Relaxed structures from a DFT study of NEt3 adsorbed on hydroxylated monoclinic HfO2(-111), with 2.3 terminal OH and 2.3 bridging OH per nm²

They can include metastable forms and reference structures, such as a clean host or a free molecule. Learned potentials proposed many of the starting structures, and made any amorphous part.

A slab (C6H27Hf36NO78), relaxed in r2SCAN+rVV10 with the first 45 atoms held:
148
Lattice="11.8704 0 0 -4.9449 11.0328 0 0 0 32" pbc="T T F"
H 5.751 0.775 5.004
H 0.148 4.439 5
H 6.411 8.122 5.001
O 6.536 0.742 5.556
O 0.933 4.409 5.553
O 7.196 8.091 5.554
H 7.313 2.317 5.789
H 1.708 5.995 5.787
H -3.897 9.674 5.787
O 7.827 3.063 6.194
O 2.221 6.74 6.193
O -3.384 10.418 6.194
O 10.59 0.437 6.717
O 4.985 4.115 6.717
O -0.62 7.793 6.717
O 4.18 0.523 6.891
O -1.425 4.201 6.891
O 4.84 7.878 6.891
O 1.743 1.992 7.309
Hf 9.5 2.307 7.263
O 8.008 5.67 7.308
Hf 3.895 5.984 7.263
O 2.403 9.348 7.307
Hf -1.71 9.662 7.263
Hf 6.26 0.164 7.485
O 8.253 0.694 7.528
Hf 3.756 2.563 7.468
Hf 0.655 3.841 7.484
O 2.648 4.372 7.528
Hf -1.849 6.241 7.467
Hf 6.92 7.519 7.484
O -2.957 8.05 7.527
Hf 4.416 9.918 7.467
Hf 0.508 0.409 7.787
Hf 6.774 4.087 7.787
Hf 1.168 7.764 7.787
O 5.817 2.115 8.188
O 0.213 5.793 8.187
O 6.478 9.47 8.187
O -0.555 2.245 8.378
O 5.71 5.923 8.378
O 0.104 9.6 8.378
O 8.502 3.201 8.729
O 2.897 6.879 8.728
O -2.708 10.556 8.728
O 3.697 2.763 9.433
O -1.907 6.44 9.434
O 4.359 10.116 9.434
O 6.614 0.145 9.785
O 1.008 3.827 9.787
O 7.271 7.504 9.796
O 0.205 0.296 9.936
O 6.47 3.982 9.944
O 0.866 7.651 9.938
Hf 5.495 1.977 10.291
Hf -0.113 5.654 10.294
Hf 6.152 9.33 10.294
Hf -0.269 2.274 10.543
Hf 0.39 9.63 10.537
O 4.225 0.412 10.613
O -1.379 4.091 10.621
Hf 5.992 5.961 10.595
O 4.885 7.767 10.62
O 9.624 1.682 10.67
Hf 8.508 3.499 10.749
O 4.019 5.354 10.684
O -1.588 9.037 10.671
Hf -2.699 10.85 10.749
Hf 2.917 7.167 10.757
Hf 8.364 0.122 10.979
Hf 2.756 3.788 10.98
Hf -2.85 7.473 10.982
O 2.431 9.142 11.349
O 1.769 1.789 11.351
O 8.033 5.477 11.356
O 7.235 1.956 11.496
O 1.635 5.628 11.511
O -3.977 9.307 11.514
O 4.552 3.001 11.839
O -1.047 6.689 11.839
O 5.22 10.36 11.846
O -0.285 2.517 12.572
O 5.971 6.222 12.633
O 0.376 9.885 12.568
O 8.798 3.517 12.915
O -2.401 10.877 12.92
O 3.214 7.196 12.951
O 2.419 3.642 13.07
O -3.168 7.34 13.076
O 3.078 11.03 13.061
Hf 1.468 1.677 13.511
Hf 7.721 5.36 13.501
Hf 2.123 9.027 13.479
O 5.598 1.383 13.739
O -0.006 5.061 13.72
Hf 7.589 1.925 13.796
Hf 4.494 3.203 13.799
Hf 1.993 5.592 13.777
Hf -1.106 6.878 13.801
O 6.26 8.75 13.829
Hf -3.612 9.277 13.793
Hf 5.156 10.584 13.805
O 0.253 0.089 14.008
Hf -1.262 3.467 14.025
O 6.505 3.764 14.021
O 0.91 7.434 14.021
Hf -0.596 10.817 14.032
Hf 4.987 7.176 14.206
O 9.657 1.57 14.412
O 4.044 5.21 14.394
O -1.527 8.92 14.399
O 3.904 9.066 14.5
O 3.263 1.661 14.577
O -2.332 5.337 14.563
O 0.402 2.699 15.09
O 6.787 6.39 15.092
O 1.087 10.062 15.096
H 0.92 3.47 15.468
H 7.319 7.136 15.473
H 1.604 10.821 15.479
O 7.315 1.317 15.732
O 1.682 4.918 15.706
O -3.795 8.678 15.745
H 5.971 9.868 16.148
H 8.13 1.279 16.24
H 2.487 4.759 16.204
H -2.937 8.625 16.176
H 2.848 8.433 16.282
H 4.395 5.237 16.586
H 2.511 6.786 16.764
N 4.54 7.308 16.788
H 4.341 10.064 16.876
C 3.103 7.668 17.01
C 5.361 9.722 17.044
H 5.925 5.804 17.169
C 4.851 5.933 17.291
H 6.463 7.919 17.337
C 5.441 8.267 17.487
H 5.814 10.351 17.812
H 1.603 8.367 18.335
C 2.682 8.207 18.377
H 5.233 8.212 18.56
H 3.138 9.172 18.598
C 4.443 5.56 18.711
H 3.361 5.502 18.831
H 4.847 4.567 18.92
H 2.886 7.536 19.207
H 4.841 6.238 19.466

A slab (C6H27Hf36NO78), relaxed in r2SCAN+rVV10 with the first 45 atoms held:
148
Lattice="11.8704 0 0 -4.9449 11.0328 0 0 0 32" pbc="T T F"
H 5.751 0.775 5.004
H 0.148 4.439 5
H 6.411 8.122 5.001
O 6.536 0.742 5.556
O 0.933 4.409 5.553
O 7.196 8.091 5.554
H 7.313 2.317 5.789
H 1.708 5.995 5.787
H -3.897 9.674 5.787
O 7.827 3.063 6.194
O 2.221 6.74 6.193
O -3.384 10.418 6.194
O 10.59 0.437 6.717
O 4.985 4.115 6.717
O -0.62 7.793 6.717
O 4.18 0.523 6.891
O -1.425 4.201 6.891
O 4.84 7.878 6.891
O 1.743 1.992 7.309
Hf 9.5 2.307 7.263
O 8.008 5.67 7.308
Hf 3.895 5.984 7.263
O 2.403 9.348 7.307
Hf -1.71 9.662 7.263
Hf 6.26 0.164 7.485
O 8.253 0.694 7.528
Hf 3.756 2.563 7.468
Hf 0.655 3.841 7.484
O 2.648 4.372 7.528
Hf -1.849 6.241 7.467
Hf 6.92 7.519 7.484
O -2.957 8.05 7.527
Hf 4.416 9.918 7.467
Hf 0.508 0.409 7.787
Hf 6.774 4.087 7.787
Hf 1.168 7.764 7.787
O 5.817 2.115 8.188
O 0.213 5.793 8.187
O 6.478 9.47 8.187
O -0.555 2.245 8.378
O 5.71 5.923 8.378
O 0.104 9.6 8.378
O 8.502 3.201 8.729
O 2.897 6.879 8.728
O -2.708 10.556 8.728
O 3.697 2.763 9.434
O -1.907 6.438 9.433
O 4.359 10.116 9.435
O 6.614 0.145 9.786
O 1.008 3.827 9.787
O 7.27 7.505 9.794
O 0.205 0.297 9.937
O 6.469 3.982 9.943
O 0.866 7.651 9.938
Hf 5.493 1.979 10.295
Hf -0.112 5.654 10.294
Hf 6.151 9.331 10.295
Hf -0.269 2.275 10.542
Hf 0.391 9.63 10.538
O 4.225 0.413 10.614
O -1.38 4.092 10.623
Hf 5.99 5.962 10.591
O 4.884 7.767 10.62
O 9.623 1.682 10.669
Hf 8.507 3.498 10.748
O 4.019 5.354 10.681
O -1.588 9.039 10.668
Hf -2.698 10.852 10.749
Hf 2.916 7.166 10.758
Hf 8.364 0.121 10.982
Hf 2.757 3.788 10.982
Hf -2.849 7.475 10.977
O 1.771 1.792 11.352
O 8.028 5.477 11.354
O 2.431 9.139 11.352
O 7.234 1.955 11.498
O 1.635 5.627 11.512
O -3.976 9.308 11.512
O 4.553 3.005 11.847
O -1.046 6.695 11.835
O 5.218 10.36 11.849
O -0.285 2.513 12.568
O 5.961 6.222 12.633
O 0.376 9.885 12.568
O 8.795 3.517 12.914
O -2.4 10.877 12.918
O 3.213 7.186 12.952
O 2.427 3.649 13.075
O -3.169 7.337 13.069
O 3.076 11.027 13.064
Hf 1.465 1.677 13.512
Hf 7.72 5.36 13.497
Hf 2.121 9.023 13.483
O 5.594 1.387 13.743
O -0.013 5.059 13.695
Hf 7.586 1.926 13.795
Hf 4.492 3.208 13.811
Hf 1.988 5.589 13.783
Hf -1.108 6.876 13.796
O 6.26 8.748 13.818
Hf -3.609 9.274 13.785
Hf 5.154 10.582 13.811
O 0.255 0.084 14.001
Hf -1.263 3.466 14.018
O 6.504 3.766 14.019
O 0.908 7.43 14.029
Hf -0.597 10.819 14.031
Hf 4.995 7.175 14.201
O 9.652 1.569 14.406
O -1.528 8.919 14.394
O 4.041 5.219 14.453
O 3.897 9.055 14.501
O 3.26 1.662 14.578
O -2.333 5.338 14.561
O 0.39 2.691 15.083
O 6.78 6.386 15.08
O 1.085 10.059 15.097
H 0.903 3.478 15.455
H 7.312 7.125 15.476
H 1.6 10.82 15.477
O 7.306 1.323 15.732
O 1.615 4.882 15.687
O -3.791 8.643 15.731
H 6.061 9.732 16.031
H 2.401 4.737 16.217
H -2.932 8.59 16.16
H 8.114 1.288 16.251
H 2.67 7.269 16.354
H 3.494 9.38 16.708
H 10.128 0.017 16.874
H 5.874 5.188 16.859
H 3.617 5.876 16.858
N 4.643 7.656 16.905
C 5.537 10.018 16.946
C 3.383 6.908 17.104
C 4.386 9.078 17.252
H 6.657 7.583 17.431
H 6.315 9.995 17.709
C 5.726 7.143 17.791
C 5.847 5.63 17.854
H 4.156 9.14 18.324
H 5.04 5.174 18.429
H 6.785 5.375 18.35
H 1.883 6.273 18.48
C 2.719 6.974 18.474
H 2.318 7.963 18.694
H 5.563 7.533 18.806
H 3.402 6.691 19.276

A slab (C6H27Hf36NO78), relaxed in r2SCAN+rVV10 with the first 45 atoms held:
148
Lattice="11.8704 0 0 -4.9449 11.0328 0 0 0 32" pbc="T T F"
H 5.751 0.775 5.004
H 0.148 4.439 5
H 6.411 8.122 5.001
O 6.536 0.742 5.556
O 0.933 4.409 5.553
O 7.196 8.091 5.554
H 7.313 2.317 5.789
H 1.708 5.995 5.787
H -3.897 9.674 5.787
O 7.827 3.063 6.194
O 2.221 6.74 6.193
O -3.384 10.418 6.194
O 10.59 0.437 6.717
O 4.985 4.115 6.717
O -0.62 7.793 6.717
O 4.18 0.523 6.891
O -1.425 4.201 6.891
O 4.84 7.878 6.891
O 1.743 1.992 7.309
Hf 9.5 2.307 7.263
O 8.008 5.67 7.308
Hf 3.895 5.984 7.263
O 2.403 9.348 7.307
Hf -1.71 9.662 7.263
Hf 6.26 0.164 7.485
O 8.253 0.694 7.528
Hf 3.756 2.563 7.468
Hf 0.655 3.841 7.484
O 2.648 4.372 7.528
Hf -1.849 6.241 7.467
Hf 6.92 7.519 7.484
O -2.957 8.05 7.527
Hf 4.416 9.918 7.467
Hf 0.508 0.409 7.787
Hf 6.774 4.087 7.787
Hf 1.168 7.764 7.787
O 5.817 2.115 8.188
O 0.213 5.793 8.187
O 6.478 9.47 8.187
O -0.555 2.245 8.378
O 5.71 5.923 8.378
O 0.104 9.6 8.378
O 8.502 3.201 8.729
O 2.897 6.879 8.728
O -2.708 10.556 8.728
O 3.711 2.781 9.443
O -1.897 6.462 9.428
O 4.354 10.126 9.432
O 6.625 0.17 9.801
O 1.018 3.819 9.801
O 7.273 7.516 9.774
O 0.203 0.307 9.946
O 6.465 3.97 9.948
O 0.864 7.654 9.938
Hf 5.495 1.981 10.297
Hf -0.107 5.651 10.29
Hf 6.155 9.332 10.28
Hf 5.995 5.962 10.54
Hf 0.394 9.643 10.54
O 4.221 0.415 10.563
Hf -0.282 2.286 10.599
O -1.383 4.093 10.56
O 4.876 7.762 10.589
O 9.611 1.682 10.692
Hf 8.52 3.517 10.737
O 4.027 5.337 10.713
O -1.567 9.048 10.71
Hf 2.906 7.16 10.757
Hf -2.7 10.865 10.76
Hf 8.362 0.115 11.003
Hf 2.749 3.777 11.004
Hf -2.845 7.489 10.967
O 8.032 5.503 11.316
O 2.416 9.135 11.349
O 1.757 1.797 11.375
O 1.623 5.619 11.517
O -3.973 9.318 11.496
O 7.239 1.971 11.572
O -1.055 6.663 11.837
O 5.195 10.322 11.827
O 4.532 2.899 11.893
O -0.292 2.579 12.625
O 5.998 6.263 12.562
O 0.428 10.038 12.573
O 8.876 3.601 12.84
O 3.203 7.186 12.927
O -2.377 10.895 12.924
O 2.427 3.663 13.102
O -3.161 7.37 13.054
O 3.051 11.002 13.093
Hf 1.437 1.698 13.524
Hf 7.762 5.404 13.464
Hf 2.148 9.046 13.497
Hf 7.691 2.027 13.745
Hf 4.517 3.221 13.839
O 6.506 3.83 13.822
O -0.041 5.062 13.834
Hf 1.956 5.585 13.811
Hf -1.1 6.897 13.794
O 6.286 8.712 13.763
Hf -3.597 9.296 13.803
Hf 5.167 10.515 13.779
O 0.259 0.075 14.002
Hf 5.011 7.129 14.046
O 0.907 7.443 13.978
Hf -0.564 10.841 14.072
O 9.709 1.437 14.18
O 5.745 1.461 14.152
Hf -1.373 3.466 14.196
O 4.069 5.224 14.429
O -1.527 8.963 14.409
O 3.279 1.659 14.56
O -2.358 5.443 14.578
O 3.925 8.996 14.569
O 0.392 2.692 15.149
O 6.697 6.358 15.106
O 1.069 9.954 15.091
O 8.607 3.063 15.448
H 0.907 3.436 15.546
H 7.219 7.113 15.489
O -3.871 8.666 15.733
O 1.734 5.039 15.773
H 8.169 3.821 15.852
H 1.203 9.499 15.993
H 2.581 4.949 16.22
H 3.182 7.285 16.323
H -3.067 8.605 16.256
H -0.842 8.255 16.559
H 6.688 0.597 16.873
H 1.195 6.944 17.341
C 3.557 7.529 17.319
H 4.645 7.621 17.277
H 3.464 9.663 17.293
H -1.144 6.849 17.599
C -0.711 7.851 17.569
N 1.515 8.99 17.552
C 2.962 8.84 17.803
C 0.769 7.771 17.909
C 6.655 0.431 17.951
H 3.318 6.689 17.973
H -0.059 10.263 18.021
H 7.674 0.462 18.336
H -1.28 8.474 18.262
C 0.997 10.161 18.281
H 6.11 1.261 18.403
H 3.162 8.95 18.883
H 0.904 7.546 18.981
H 1.043 9.968 19.367

A slab (C6H27Hf36NO78), relaxed in r2SCAN+rVV10 with the first 45 atoms held:
148
Lattice="11.8704 0 0 -4.9449 11.0328 0 0 0 32" pbc="T T F"
H 5.751 0.775 5.004
H 0.148 4.439 5
H 6.411 8.122 5.001
O 6.536 0.742 5.556
O 0.933 4.409 5.553
O 7.196 8.091 5.554
H 7.313 2.317 5.789
H 1.708 5.995 5.787
H -3.897 9.674 5.787
O 7.827 3.063 6.194
O 2.221 6.74 6.193
O -3.384 10.418 6.194
O 10.59 0.437 6.717
O 4.985 4.115 6.717
O -0.62 7.793 6.717
O 4.18 0.523 6.891
O -1.425 4.201 6.891
O 4.84 7.878 6.891
O 1.743 1.992 7.309
Hf 9.5 2.307 7.263
O 8.008 5.67 7.308
Hf 3.895 5.984 7.263
O 2.403 9.348 7.307
Hf -1.71 9.662 7.263
Hf 6.26 0.164 7.485
O 8.253 0.694 7.528
Hf 3.756 2.563 7.468
Hf 0.655 3.841 7.484
O 2.648 4.372 7.528
Hf -1.849 6.241 7.467
Hf 6.92 7.519 7.484
O -2.957 8.05 7.527
Hf 4.416 9.918 7.467
Hf 0.508 0.409 7.787
Hf 6.774 4.087 7.787
Hf 1.168 7.764 7.787
O 5.817 2.115 8.188
O 0.213 5.793 8.187
O 6.478 9.47 8.187
O -0.555 2.245 8.378
O 5.71 5.923 8.378
O 0.104 9.6 8.378
O 8.502 3.201 8.729
O 2.897 6.879 8.728
O -2.708 10.556 8.728
O 3.697 2.761 9.434
O -1.905 6.443 9.435
O 4.359 10.12 9.433
O 6.614 0.148 9.786
O 1.005 3.828 9.794
O 7.276 7.502 9.787
O 0.204 0.304 9.943
O 6.471 3.975 9.939
O 0.866 7.653 9.938
Hf 5.493 1.976 10.293
Hf -0.115 5.654 10.296
Hf 6.155 9.334 10.294
Hf 5.997 5.954 10.537
Hf 0.392 9.631 10.543
O 4.225 0.414 10.62
Hf -0.275 2.284 10.587
O -1.381 4.09 10.615
O 4.885 7.769 10.611
O 9.625 1.677 10.681
O 4.018 5.361 10.672
Hf 2.907 7.176 10.749
O -1.585 9.037 10.673
Hf -2.703 10.854 10.749
Hf 8.52 3.49 10.757
Hf 8.364 0.111 10.981
Hf 2.755 3.797 10.977
Hf -2.845 7.477 10.984
O 1.76 1.799 11.355
O 8.039 5.465 11.35
O 2.431 9.148 11.353
O 7.239 1.949 11.508
O 1.629 5.631 11.512
O -3.974 9.31 11.5
O 4.554 3.01 11.835
O 5.215 10.361 11.846
O -1.048 6.68 11.853
O -0.305 2.549 12.628
O 5.987 6.219 12.564
O 0.379 9.879 12.571
O 8.822 3.511 12.947
O 3.204 7.202 12.917
O -2.411 10.874 12.915
O 2.434 3.661 13.07
O -3.185 7.349 13.069
O 3.093 11.008 13.074
Hf 1.457 1.684 13.498
Hf 7.732 5.352 13.482
Hf 2.128 9.034 13.512
O 5.596 1.386 13.718
O 6.257 8.746 13.744
Hf 7.595 1.914 13.781
Hf 4.495 3.202 13.795
O -0.005 5.071 13.823
Hf 1.994 5.599 13.785
Hf -1.11 6.9 13.817
Hf -3.62 9.283 13.798
Hf 5.156 10.565 13.811
O 0.241 0.091 14.017
O 6.51 3.76 13.999
Hf 5.01 7.145 14.028
O 0.915 7.443 14.003
Hf -0.601 10.823 14.026
Hf -1.279 3.486 14.19
O 4.081 5.244 14.387
O -1.552 8.927 14.41
O 9.656 1.55 14.453
O -2.366 5.373 14.515
O 3.269 1.662 14.562
O 3.923 9.019 14.575
O 0.503 2.712 15.081
O 6.689 6.386 15.091
O 1.062 10.053 15.088
H 1.044 3.448 15.469
H 7.205 7.143 15.48
H 1.588 10.822 15.466
O 7.281 1.217 15.686
O 1.825 4.963 15.727
O 7.971 8.678 15.733
H -0.22 5.972 16.068
H 8.098 1.116 16.18
H 7.555 3.966 16.215
H 2.681 4.91 16.161
H -3.096 8.644 16.259
H 9.115 5.724 16.785
H -0.438 1.545 16.909
H -1.04 7.34 16.886
C -0.708 6.302 16.988
N -1.682 3.966 17.084
C 7.661 3.805 17.287
C -1.881 5.412 17.35
H 9.106 2.209 17.36
H 0.392 3.975 17.352
H 6.897 3.083 17.572
C 9.021 3.252 17.662
H 0.089 6.292 17.732
C -0.474 3.513 17.823
H 7.447 4.75 17.785
C -0.3 2.003 17.887
H 0.718 1.779 18.21
H -2.115 5.537 18.421
H 10.89 1.54 18.602
H 9.119 3.267 18.761
H -0.535 3.912 18.85

The free adsorbate (C6H15N), relaxed in r2SCAN+rVV10:
22
C6H15N
C 0.27 -2.096 1.023
C 0.529 -1.603 -0.405
N 0.244 -0.211 -0.71
C 1.134 0.734 -0.06
C 1.106 2.104 -0.719
C -1.165 0.161 -0.711
C -1.783 0.604 0.62
H 0.765 -1.464 1.762
H 0.656 -3.111 1.142
H -0.795 -2.122 1.255
H 1.585 -1.769 -0.646
H -0.047 -2.218 -1.104
H 2.145 0.322 -0.134
H 0.928 0.849 1.019
H 1.313 2.017 -1.787
H 1.858 2.754 -0.269
H 0.138 2.594 -0.6
H -1.72 -0.695 -1.104
H -1.305 0.971 -1.435
H -2.839 0.842 0.47
H -1.3 1.503 1.005
H -1.717 -0.164 1.389
